Relaxed structures from a DFT study of Cu substituting for Sc at the Σ11 (113)[1-10] symmetric tilt grain boundary in L12 Al3Sc

They can include metastable forms and reference structures, such as a clean host or a free molecule. Learned potentials proposed many of the starting structures, and made any amorphous part.

A bicrystal and its third vector (Al132CuSc43), relaxed in r2SCAN:
176
Lattice="11.5587 0 -0.0008 -2.8897 9.5839 0.0072 -0.0019 0.0202 27.6192" pbc="T T T"
Al 10.113 4.708 0
Sc 1.445 4.838 0.001
Sc 7.223 4.838 0.001
Al -0.011 2.576 1.355
Al 2.897 2.577 1.354
Al 5.769 2.577 1.356
Al 8.676 2.576 1.354
Al 1.443 7.408 1.386
Al 7.222 7.408 1.387
Sc -1.446 7.4 1.472
Sc 4.333 7.399 1.472
Sc 4.333 0.416 2.613
Sc 10.112 0.416 2.617
Al 1.443 0.47 2.561
Al 7.222 0.469 2.563
Al 0.008 5.194 2.553
Al 2.878 5.194 2.556
Al 5.788 5.194 2.556
Al 8.658 5.194 2.553
Sc 1.442 3.052 3.838
Al 4.333 3.05 3.81
Sc 7.224 3.051 3.84
Al 10.113 3.051 3.811
Al -0.001 7.848 3.852
Al 2.888 7.848 3.853
Al 5.778 7.847 3.852
Al 8.668 7.849 3.85
Sc -1.447 5.663 5.035
Sc 4.333 5.661 5.045
Al -0.001 0.878 5.071
Al 2.886 0.876 5.069
Al 5.781 0.876 5.07
Al 8.667 0.878 5.071
Al 1.441 5.667 5.053
Al 7.225 5.669 5.05
Al -0.005 3.492 6.312
Al 2.886 3.489 6.308
Al 5.78 3.49 6.308
Al 8.671 3.495 6.313
Al -1.446 8.275 6.309
Sc 1.442 8.285 6.312
Al 4.333 8.282 6.307
Sc 7.224 8.284 6.306
Sc 1.449 1.304 7.542
Sc 7.217 1.314 7.543
Al 10.113 1.316 7.543
Al -0.007 6.087 7.53
Al 2.888 6.094 7.529
Al 5.782 6.098 7.536
Al 8.671 6.092 7.535
Al 4.332 1.318 7.554
Al 1.458 3.909 8.799
Sc 4.333 3.946 8.777
Al 7.208 3.922 8.807
Sc 10.112 3.917 8.83
Al -0.001 8.707 8.767
Al 2.888 8.71 8.764
Al 5.778 8.718 8.764
Al 8.667 8.716 8.764
Al 0.027 1.749 10.008
Al 2.92 1.756 10.035
Al 5.741 1.759 10.039
Al 8.64 1.751 10.006
Al -1.448 6.527 10.026
Sc 1.45 6.513 9.978
Al 4.336 6.518 10.034
Sc 7.218 6.547 9.994
Al 1.445 9.039 11.211
Sc -1.458 9.16 11.198
Sc 4.345 9.159 11.196
Al 2.952 4.322 11.347
Al 5.72 4.338 11.347
Al 0.05 4.373 11.286
Al 8.619 4.388 11.289
Al 7.223 9.148 11.268
Cu 4.322 1.638 12.219
Sc 10.11 2.207 12.374
Al 1.643 2.181 12.508
Al 7.014 2.19 12.508
Al -0.006 7.006 12.451
Al 2.893 7.018 12.451
Al 5.776 7.03 12.461
Al 8.672 7.017 12.457
Al 0.042 0.06 13.804
Al 8.619 0.065 13.806
Sc 1.427 4.801 13.821
Sc 7.239 4.809 13.826
Al -1.447 4.883 13.807
Al 4.335 5.007 13.802
Al -0.028 9.56 13.779
Al 2.912 9.57 13.778
Sc 4.332 2.263 15.012
Al 1.414 2.224 15.192
Al 7.251 2.224 15.189
Al -0.021 7.032 15.157
Al 8.682 7.049 15.156
Al 2.898 7.058 15.154
Al 5.767 7.075 15.153
Sc 10.112 2.207 15.291
Al 2.89 4.422 16.313
Al 5.771 4.422 16.313
Al 1.44 9.2 16.291
Al 0.007 4.427 16.354
Al 8.661 4.428 16.353
Sc -1.447 9.205 16.405
Sc 4.331 9.218 16.411
Al 7.223 9.152 16.37
Al 0.005 1.776 17.649
Al 2.909 1.793 17.576
Al 5.754 1.796 17.576
Al 8.66 1.78 17.648
Al -1.446 6.579 17.609
Sc 1.446 6.587 17.611
Al 4.329 6.578 17.591
Sc 7.217 6.568 17.621
Al 1.446 3.962 18.822
Sc 4.331 3.973 18.815
Al 7.217 3.959 18.829
Sc 10.112 3.961 18.827
Al 0.002 8.763 18.839
Al 2.88 8.766 18.838
Al 8.667 8.749 18.855
Al 5.778 8.752 18.855
Sc 1.45 1.353 20.076
Al 4.331 1.361 20.069
Sc 7.213 1.353 20.077
Al 10.111 1.353 20.099
Al 0.001 6.137 20.084
Al 2.885 6.138 20.079
Al 5.776 6.135 20.084
Al 8.666 6.135 20.089
Al 0 3.537 21.315
Al 2.887 3.538 21.308
Al 5.776 3.536 21.31
Al 8.663 3.537 21.316
Al -1.446 8.318 21.306
Sc 1.442 8.33 21.306
Al 4.329 8.319 21.306
Sc 7.221 8.322 21.319
Al 2.886 0.92 22.547
Al 5.778 0.919 22.547
Al 0 0.919 22.551
Al 8.661 0.918 22.551
Sc -1.448 5.706 22.58
Al 1.442 5.713 22.568
Sc 4.331 5.707 22.574
Al 7.221 5.71 22.572
Sc 1.442 3.094 23.78
Al 4.331 3.096 23.807
Sc 7.22 3.093 23.783
Al 10.111 3.094 23.81
Al -0.002 7.89 23.765
Al 2.885 7.89 23.764
Al 5.775 7.89 23.768
Al 8.666 7.891 23.769
Sc 4.331 0.459 25.003
Sc 10.11 0.457 25.005
Al 1.442 0.511 25.059
Al 7.22 0.511 25.058
Al 0.007 5.236 25.066
Al 2.875 5.238 25.062
Al 5.785 5.236 25.065
Al 8.656 5.236 25.067
Sc -1.446 7.442 26.147
Sc 4.331 7.442 26.147
Al 1.442 7.449 26.231
Al 7.221 7.449 26.235
Al -0.011 2.618 26.265
Al 2.895 2.62 26.264
Al 5.765 2.62 26.264
Al 8.673 2.618 26.266
Al 4.332 4.73 27.62
Al 0.029 9.59 27.62
Al 2.855 9.589 27.621
Al 5.809 9.593 27.621
Al 8.635 9.591 27.62
